Relaxed structures from a DFT study of the reaction NH3(g) + CH3* → NH2* + CH4(g) (exchange with a surface group; the molecule's H atom bonds to the surface group's C atom, and the rest of the molecule stays on the surface) at a surface Ga atom on otherwise H-covered GaN(0001), with one Si atom in the nearest like top site that isn't bonded to the site

They can include metastable forms and reference structures, such as a clean host or a free molecule. Learned potentials proposed many of the starting structures, and made any amorphous part.

A slab (B3CF9Ga47H23N49Si, net moment 1 μB), relaxed in r2SCAN+rVV10 with the first 45 atoms held:
133
Lattice="11.0051 0 0 -5.5026 9.5307 0 0 0 27.5" pbc="T T F"
F 3.091 1.156 6
F 8.459 2.099 6
F -0.544 3.099 6
F -2.412 4.332 6
F 2.956 5.276 6
F 4.958 6.276 6
F 3.091 7.509 6
F -2.546 8.453 6
F -0.544 9.453 6
B 3.668 0 6.457
B -1.834 3.177 6.457
B 3.668 6.354 6.457
H 9.171 0 6.987
H 0.917 1.588 6.987
H 6.42 1.588 6.987
H 3.668 3.177 6.987
H 0.917 4.765 6.987
H 6.42 4.765 6.987
H -1.834 6.354 6.987
H -4.585 7.942 6.987
H 0.917 7.942 6.987
N 3.668 0 7.997
N 9.171 0 7.997
N 0.917 1.588 7.997
N 6.42 1.588 7.997
N -1.834 3.177 7.997
N 3.668 3.177 7.997
N 0.917 4.765 7.997
N 6.42 4.765 7.997
N -1.834 6.354 7.997
N 3.668 6.354 7.997
N -4.585 7.942 7.997
N 0.917 7.942 7.997
Ga 1.834 0 8.635
Ga 7.337 0 8.635
Ga -0.917 1.588 8.635
Ga 4.586 1.588 8.635
Ga 1.834 3.177 8.635
Ga 7.337 3.177 8.635
Ga -0.917 4.765 8.635
Ga 4.585 4.765 8.635
Ga -3.668 6.354 8.635
Ga 1.834 6.354 8.635
Ga -0.917 7.942 8.635
Ga 4.585 7.942 8.635
N -0.912 1.584 10.584
N 4.582 1.594 10.574
N 1.836 3.177 10.569
N 7.333 3.181 10.581
N -0.914 4.77 10.584
N 4.587 4.76 10.578
N -3.669 6.356 10.569
N 1.828 6.353 10.579
N -0.915 7.938 10.577
N 4.59 7.946 10.578
N -3.673 9.53 10.577
N 1.834 9.526 10.564
Ga 0.925 1.586 11.232
Ga 6.414 1.585 11.2
Ga -1.831 3.177 11.218
Ga 3.669 3.178 11.236
Ga 0.921 4.764 11.232
Ga 6.414 4.772 11.226
Ga -1.835 6.359 11.229
Ga 3.668 6.353 11.222
Ga -4.584 7.946 11.237
Ga 0.913 7.939 11.23
Ga -1.836 9.529 11.221
Ga 3.669 9.527 11.221
N 6.414 1.58 13.129
N 3.671 0.002 13.17
N 0.932 1.588 13.169
N 3.668 3.174 13.176
N 9.17 3.175 13.196
N 0.925 4.762 13.172
N 6.414 4.772 13.169
N -1.84 6.363 13.165
N 3.669 6.351 13.171
N -4.581 7.944 13.173
N 0.915 7.948 13.169
N 3.66 9.525 13.161
Ga 7.298 3.169 13.744
Ga 7.33 0.004 13.797
Ga -0.89 1.553 13.789
Ga 4.586 1.586 13.804
Ga -0.902 4.8 13.796
Ga 4.581 4.759 13.834
Ga -3.668 6.359 13.844
Ga 1.828 6.36 13.82
Ga -0.92 7.947 13.841
Ga 4.591 7.945 13.818
Ga -3.659 9.528 13.848
Ga 1.84 3.174 13.856
N 7.267 0.123 15.745
N 7.264 3.061 15.75
N 1.845 0.004 15.776
N 4.742 1.609 15.75
N 10.102 1.56 15.753
N 1.863 3.169 15.776
N -0.928 4.764 15.762
N 4.589 4.765 15.777
N 7.331 6.334 15.762
N 1.816 6.377 15.755
N -0.913 7.919 15.765
N 4.563 7.974 15.752
Ga 9.162 3.153 16.009
Si 6.415 1.573 16.29
Ga 3.66 6.367 16.292
Ga 9.145 0.013 16.481
Ga 0.952 1.589 16.515
Ga 3.69 3.168 16.523
Ga 0.933 4.754 16.483
Ga 6.41 4.781 16.488
Ga -1.856 6.364 16.514
Ga -4.581 7.945 16.475
Ga 0.89 7.961 16.479
Ga -1.813 9.511 16.51
H 6.445 1.593 17.772
H 6.489 4.701 18.04
H 0.917 4.819 18.04
H 6.331 7.887 18.038
H 1.028 7.996 18.034
H 3.58 9.525 18.036
H 0.848 1.604 18.064
H -1.834 6.313 18.064
N 3.662 6.446 18.33
C 3.707 3.079 18.495
H 4.476 6.973 18.649
H 2.822 6.926 18.653
H 3.681 2.032 18.808
H 3.688 5.52 18.752
H 4.613 3.519 18.919
H 2.819 3.554 18.921

A slab (B3CF9Ga47H20N48Si, net moment 1 μB), relaxed in r2SCAN+rVV10 with the first 45 atoms held:
129
Lattice="11.0051 0 0 -5.5026 9.5307 0 0 0 27.5" pbc="T T F"
F 3.091 1.156 6
F 8.459 2.099 6
F -0.544 3.099 6
F -2.412 4.332 6
F 2.956 5.276 6
F 4.958 6.276 6
F 3.091 7.509 6
F -2.546 8.453 6
F -0.544 9.453 6
B 3.668 0 6.457
B -1.834 3.177 6.457
B 3.668 6.354 6.457
H 9.171 0 6.987
H 0.917 1.588 6.987
H 6.42 1.588 6.987
H 3.668 3.177 6.987
H 0.917 4.765 6.987
H 6.42 4.765 6.987
H -1.834 6.354 6.987
H -4.585 7.942 6.987
H 0.917 7.942 6.987
N 3.668 0 7.997
N 9.171 0 7.997
N 0.917 1.588 7.997
N 6.42 1.588 7.997
N -1.834 3.177 7.997
N 3.668 3.177 7.997
N 0.917 4.765 7.997
N 6.42 4.765 7.997
N -1.834 6.354 7.997
N 3.668 6.354 7.997
N -4.585 7.942 7.997
N 0.917 7.942 7.997
Ga 1.834 0 8.635
Ga 7.337 0 8.635
Ga -0.917 1.588 8.635
Ga 4.586 1.588 8.635
Ga 1.834 3.177 8.635
Ga 7.337 3.177 8.635
Ga -0.917 4.765 8.635
Ga 4.585 4.765 8.635
Ga -3.668 6.354 8.635
Ga 1.834 6.354 8.635
Ga -0.917 7.942 8.635
Ga 4.585 7.942 8.635
N 1.83 -0.001 10.576
N -0.912 1.585 10.582
N 4.583 1.594 10.572
N 1.835 3.177 10.568
N 7.334 3.18 10.579
N -0.914 4.771 10.582
N 4.586 4.761 10.582
N -3.668 6.356 10.567
N 1.829 6.353 10.583
N -0.915 7.938 10.576
N 4.59 7.945 10.582
N 1.834 9.527 10.563
Ga 3.667 -0.001 11.224
Ga 0.925 1.586 11.234
Ga 6.414 1.586 11.202
Ga -1.831 3.178 11.219
Ga 3.667 3.174 11.232
Ga 0.919 4.762 11.231
Ga 6.419 4.772 11.223
Ga -1.834 6.359 11.233
Ga 3.668 6.354 11.227
Ga -4.581 7.946 11.235
Ga 0.911 7.941 11.229
Ga 3.668 9.53 11.219
N 6.414 1.58 13.129
N 3.672 0.003 13.17
N 9.161 -0.001 13.159
N 0.932 1.588 13.168
N 3.666 3.169 13.172
N 9.17 3.175 13.191
N 0.92 4.758 13.171
N 6.422 4.77 13.164
N -1.84 6.364 13.167
N 3.668 6.353 13.194
N -4.576 7.943 13.172
N 0.911 7.952 13.168
Ga 7.303 3.166 13.75
Ga 7.329 0.005 13.805
Ga -0.89 1.558 13.794
Ga 4.588 1.584 13.812
Ga 4.596 4.738 13.809
Ga -0.907 4.798 13.804
Ga 1.8 6.359 13.805
Ga 4.605 7.968 13.803
Ga 1.846 0 13.854
Ga 1.839 3.171 13.864
Ga -3.666 6.358 13.854
Ga -0.924 7.948 13.851
N 7.267 0.122 15.745
N 7.266 3.061 15.746
N 1.843 0.001 15.775
N 4.743 1.617 15.755
N 10.099 1.559 15.75
N 1.864 3.167 15.778
N -0.927 4.763 15.763
N 4.599 4.757 15.77
N 7.329 6.332 15.767
N 1.802 6.375 15.766
N -0.912 7.922 15.77
N 4.567 7.986 15.763
Ga 9.163 3.153 16.021
Ga 3.661 6.364 16.041
Si 6.418 1.574 16.293
Ga 9.135 0.024 16.512
Ga 0.946 1.585 16.518
Ga 0.929 4.735 16.514
Ga 6.42 4.782 16.514
Ga -1.853 6.364 16.522
Ga -4.567 7.942 16.513
Ga 0.884 7.974 16.516
Ga -1.817 9.517 16.52
Ga 3.683 3.167 16.552
H 6.463 1.587 17.773
H 9.08 0.03 18.056
H 0.826 1.592 18.062
H 6.491 4.66 18.053
H 0.893 4.788 18.061
H -1.833 6.312 18.069
H 6.359 7.903 18.06
H 1.003 8.014 18.057
C 3.727 3.202 18.509
H 2.957 2.552 18.925
H 4.697 2.882 18.888
H 3.541 4.216 18.871

A slab (B3F9Ga47H19N49Si, net moment 1 μB), relaxed in r2SCAN+rVV10 with the first 45 atoms held:
128
Lattice="11.0051 0 0 -5.5026 9.5307 0 0 0 27.5" pbc="T T F"
F 3.091 1.156 6
F 8.459 2.099 6
F -0.544 3.099 6
F -2.412 4.332 6
F 2.956 5.276 6
F 4.958 6.276 6
F 3.091 7.509 6
F -2.546 8.453 6
F -0.544 9.453 6
B 3.668 0 6.457
B -1.834 3.177 6.457
B 3.668 6.354 6.457
H 9.171 0 6.987
H 0.917 1.588 6.987
H 6.42 1.588 6.987
H 3.668 3.177 6.987
H 0.917 4.765 6.987
H 6.42 4.765 6.987
H -1.834 6.354 6.987
H -4.585 7.942 6.987
H 0.917 7.942 6.987
N 3.668 0 7.997
N 9.171 0 7.997
N 0.917 1.588 7.997
N 6.42 1.588 7.997
N -1.834 3.177 7.997
N 3.668 3.177 7.997
N 0.917 4.765 7.997
N 6.42 4.765 7.997
N -1.834 6.354 7.997
N 3.668 6.354 7.997
N -4.585 7.942 7.997
N 0.917 7.942 7.997
Ga 1.834 0 8.635
Ga 7.337 0 8.635
Ga -0.917 1.588 8.635
Ga 4.586 1.588 8.635
Ga 1.834 3.177 8.635
Ga 7.337 3.177 8.635
Ga -0.917 4.765 8.635
Ga 4.585 4.765 8.635
Ga -3.668 6.354 8.635
Ga 1.834 6.354 8.635
Ga -0.917 7.942 8.635
Ga 4.585 7.942 8.635
N 4.583 1.59 10.572
N 10.093 1.576 10.587
N 1.83 3.176 10.567
N 7.337 3.169 10.574
N -0.917 4.771 10.584
N 4.588 4.761 10.578
N -3.666 6.369 10.563
N 1.822 6.356 10.575
N -0.912 7.945 10.58
N 4.59 7.951 10.575
N -3.672 9.527 10.584
N 1.837 9.525 10.571
Ga 3.667 0.001 11.236
Ga 0.924 1.583 11.236
Ga 6.41 1.581 11.208
Ga -1.827 3.17 11.216
Ga 3.665 3.17 11.219
Ga 0.92 4.767 11.23
Ga 6.435 4.773 11.193
Ga -1.833 6.366 11.228
Ga 3.662 6.366 11.207
Ga 0.913 7.94 11.242
Ga 3.669 9.52 11.243
Ga 6.412 7.948 11.251
N 6.401 1.578 13.144
N 6.46 4.774 13.116
N 3.656 6.365 13.146
N 3.671 0.012 13.194
N 0.932 1.585 13.175
N 3.66 3.171 13.156
N 9.177 3.161 13.189
N 0.92 4.765 13.17
N -1.834 6.377 13.161
N 0.916 7.948 13.184
N 6.403 7.945 13.194
N 3.66 9.509 13.193
Ga 7.307 3.167 13.731
Ga 4.615 4.776 13.702
Ga 7.325 0.003 13.823
Ga -0.888 1.54 13.804
Ga 4.578 1.604 13.83
Ga 1.831 3.178 13.841
Ga -0.913 4.8 13.781
Ga -3.661 6.366 13.836
Ga 1.829 6.357 13.837
Ga 4.573 7.918 13.885
Ga -0.917 7.953 13.862
Ga -3.666 9.524 13.867
N 4.694 4.784 15.577
N 7.283 3.054 15.73
N -0.959 4.763 15.733
N 7.245 0.134 15.769
N 10.111 1.538 15.771
N 4.714 1.685 15.831
N 1.852 3.186 15.779
N -3.66 6.348 15.751
N 1.805 6.355 15.775
N -0.914 7.944 15.788
N -3.672 9.526 15.792
N 4.517 7.899 15.852
Ga 9.173 3.135 16.007
Si 6.422 1.597 16.319
Ga 3.681 3.357 16.365
Ga 6.443 4.778 16.413
Ga 3.642 6.21 16.361
Ga 3.668 -0.001 16.543
Ga 0.958 1.582 16.531
Ga 0.87 4.761 16.483
Ga -1.858 6.373 16.515
Ga 6.411 7.924 16.524
Ga 0.895 7.956 16.519
Ga 3.629 9.521 16.538
H 6.48 1.638 17.799
N 3.541 4.775 17.882
H 6.416 4.643 17.966
H 0.733 4.745 18.032
H 9.059 0.065 18.083
H 0.9 1.647 18.08
H -1.834 6.29 18.061
H 6.402 7.876 18.077
H 1.02 7.99 18.064
H 4.392 4.79 18.441
H 2.753 4.765 18.525
